Relaxed structures from a DFT study of PH3 adsorbed on Ir(111)

They can include metastable forms and reference structures, such as a clean host or a free molecule. Learned potentials proposed many of the starting structures, and made any amorphous part.

A slab (H3Ir96P), relaxed in rev-vdW-DF2 with the first 64 atoms held:
100
Lattice="10.9144 0 0 -5.4572 9.4522 0 0 0 27.5" pbc="T T F"
Ir 1.364 0.788 6
Ir 4.093 0.788 6
Ir 6.822 0.788 6
Ir 9.55 0.788 6
Ir 0 3.151 6
Ir 2.729 3.151 6
Ir 5.457 3.151 6
Ir 8.186 3.151 6
Ir -1.364 5.514 6
Ir 1.364 5.514 6
Ir 4.093 5.514 6
Ir 6.822 5.514 6
Ir -2.729 7.877 6
Ir 0 7.877 6
Ir 2.729 7.877 6
Ir 5.457 7.877 6
Ir 0 0 8.228
Ir 2.729 0 8.228
Ir 5.457 0 8.228
Ir 8.186 0 8.228
Ir -1.364 2.363 8.228
Ir 1.364 2.363 8.228
Ir 4.093 2.363 8.228
Ir 6.822 2.363 8.228
Ir -2.729 4.726 8.228
Ir 0 4.726 8.228
Ir 2.729 4.726 8.228
Ir 5.457 4.726 8.228
Ir -4.093 7.089 8.228
Ir -1.364 7.089 8.228
Ir 1.364 7.089 8.228
Ir 4.093 7.089 8.228
Ir 0 1.575 10.456
Ir 2.729 1.575 10.456
Ir 5.457 1.575 10.456
Ir 8.186 1.575 10.456
Ir -1.364 3.938 10.456
Ir 1.364 3.938 10.456
Ir 4.093 3.938 10.456
Ir 6.822 3.938 10.456
Ir -2.729 6.301 10.456
Ir 0 6.301 10.456
Ir 2.729 6.301 10.456
Ir 5.457 6.301 10.456
Ir -4.093 8.665 10.456
Ir -1.364 8.665 10.456
Ir 1.364 8.665 10.456
Ir 4.093 8.665 10.456
Ir 1.364 0.788 12.684
Ir 4.093 0.788 12.684
Ir 6.822 0.788 12.684
Ir 9.55 0.788 12.684
Ir 0 3.151 12.684
Ir 2.729 3.151 12.684
Ir 5.457 3.151 12.684
Ir 8.186 3.151 12.684
Ir -1.364 5.514 12.684
Ir 1.364 5.514 12.684
Ir 4.093 5.514 12.684
Ir 6.822 5.514 12.684
Ir -2.729 7.877 12.684
Ir 0 7.877 12.684
Ir 2.729 7.877 12.684
Ir 5.457 7.877 12.684
Ir 0.003 0.003 14.903
Ir 8.194 0.003 14.902
Ir -1.359 2.373 14.918
Ir 1.362 2.364 14.898
Ir 4.097 2.36 14.9
Ir 6.833 2.364 14.899
Ir -2.715 4.718 14.917
Ir -0.005 4.716 14.918
Ir 2.728 4.722 14.903
Ir 5.466 4.723 14.904
Ir -4.086 7.083 14.904
Ir -1.359 7.079 14.899
Ir 1.365 7.081 14.902
Ir 4.097 7.087 14.899
Ir -2.724 9.45 14.9
Ir 0.004 9.45 14.9
Ir 0.027 1.547 17.081
Ir 2.741 1.568 17.084
Ir 5.468 1.566 17.082
Ir 8.183 1.551 17.079
Ir 1.402 3.929 17.081
Ir 4.106 3.93 17.082
Ir 6.809 3.928 17.081
Ir -2.726 6.317 17.081
Ir 0.019 6.316 17.079
Ir 2.743 6.295 17.083
Ir 5.465 6.297 17.084
Ir -4.08 8.657 17.082
Ir -1.351 8.66 17.082
Ir 1.377 8.657 17.085
Ir 4.105 8.655 17.083
Ir -1.352 3.931 17.232
P -1.349 3.927 19.478
H -1.345 2.672 20.141
H -2.434 4.55 20.147
H -0.263 4.556 20.142

A slab (H3Ir96P), relaxed in rev-vdW-DF2 with the first 64 atoms held:
100
Lattice="10.9144 0 0 -5.4572 9.4522 0 0 0 27.5" pbc="T T F"
Ir 1.364 0.788 6
Ir 4.093 0.788 6
Ir 6.822 0.788 6
Ir 9.55 0.788 6
Ir 0 3.151 6
Ir 2.729 3.151 6
Ir 5.457 3.151 6
Ir 8.186 3.151 6
Ir -1.364 5.514 6
Ir 1.364 5.514 6
Ir 4.093 5.514 6
Ir 6.822 5.514 6
Ir -2.729 7.877 6
Ir 0 7.877 6
Ir 2.729 7.877 6
Ir 5.457 7.877 6
Ir 0 0 8.228
Ir 2.729 0 8.228
Ir 5.457 0 8.228
Ir 8.186 0 8.228
Ir -1.364 2.363 8.228
Ir 1.364 2.363 8.228
Ir 4.093 2.363 8.228
Ir 6.822 2.363 8.228
Ir -2.729 4.726 8.228
Ir 0 4.726 8.228
Ir 2.729 4.726 8.228
Ir 5.457 4.726 8.228
Ir -4.093 7.089 8.228
Ir -1.364 7.089 8.228
Ir 1.364 7.089 8.228
Ir 4.093 7.089 8.228
Ir 0 1.575 10.456
Ir 2.729 1.575 10.456
Ir 5.457 1.575 10.456
Ir 8.186 1.575 10.456
Ir -1.364 3.938 10.456
Ir 1.364 3.938 10.456
Ir 4.093 3.938 10.456
Ir 6.822 3.938 10.456
Ir -2.729 6.301 10.456
Ir 0 6.301 10.456
Ir 2.729 6.301 10.456
Ir 5.457 6.301 10.456
Ir -4.093 8.665 10.456
Ir -1.364 8.665 10.456
Ir 1.364 8.665 10.456
Ir 4.093 8.665 10.456
Ir 1.364 0.788 12.684
Ir 4.093 0.788 12.684
Ir 6.822 0.788 12.684
Ir 9.55 0.788 12.684
Ir 0 3.151 12.684
Ir 2.729 3.151 12.684
Ir 5.457 3.151 12.684
Ir 8.186 3.151 12.684
Ir -1.364 5.514 12.684
Ir 1.364 5.514 12.684
Ir 4.093 5.514 12.684
Ir 6.822 5.514 12.684
Ir -2.729 7.877 12.684
Ir 0 7.877 12.684
Ir 2.729 7.877 12.684
Ir 5.457 7.877 12.684
Ir 5.473 0.001 14.909
Ir 9.547 2.341 14.904
Ir 1.359 2.353 14.891
Ir 4.106 2.358 14.891
Ir 6.832 2.352 14.913
Ir -0.002 4.726 14.9
Ir 2.737 4.736 14.89
Ir 5.463 4.729 14.901
Ir 8.189 4.716 14.894
Ir -1.354 7.09 14.897
Ir 1.382 7.104 14.905
Ir 4.099 7.097 14.91
Ir 6.823 7.084 14.89
Ir -2.726 9.445 14.902
Ir 5.449 9.441 14.902
Ir 2.727 9.45 14.918
Ir 0.05 1.585 17.074
Ir 2.733 1.579 17.074
Ir 5.407 1.606 17.069
Ir -1.32 3.946 17.07
Ir 1.383 3.925 17.074
Ir 4.09 3.93 17.07
Ir 6.825 3.964 17.119
Ir 2.723 6.244 17.071
Ir -2.708 6.293 17.078
Ir 0.015 6.26 17.07
Ir 5.498 6.264 17.12
Ir -4.04 8.665 17.071
Ir -1.378 8.652 17.123
Ir 8.215 1.604 17.216
Ir 1.349 8.631 17.219
Ir 4.154 8.642 17.222
H 7.543 2.82 18.322
H 4.859 7.472 18.332
H -0.044 8.632 18.329
P 2.765 9.442 18.874
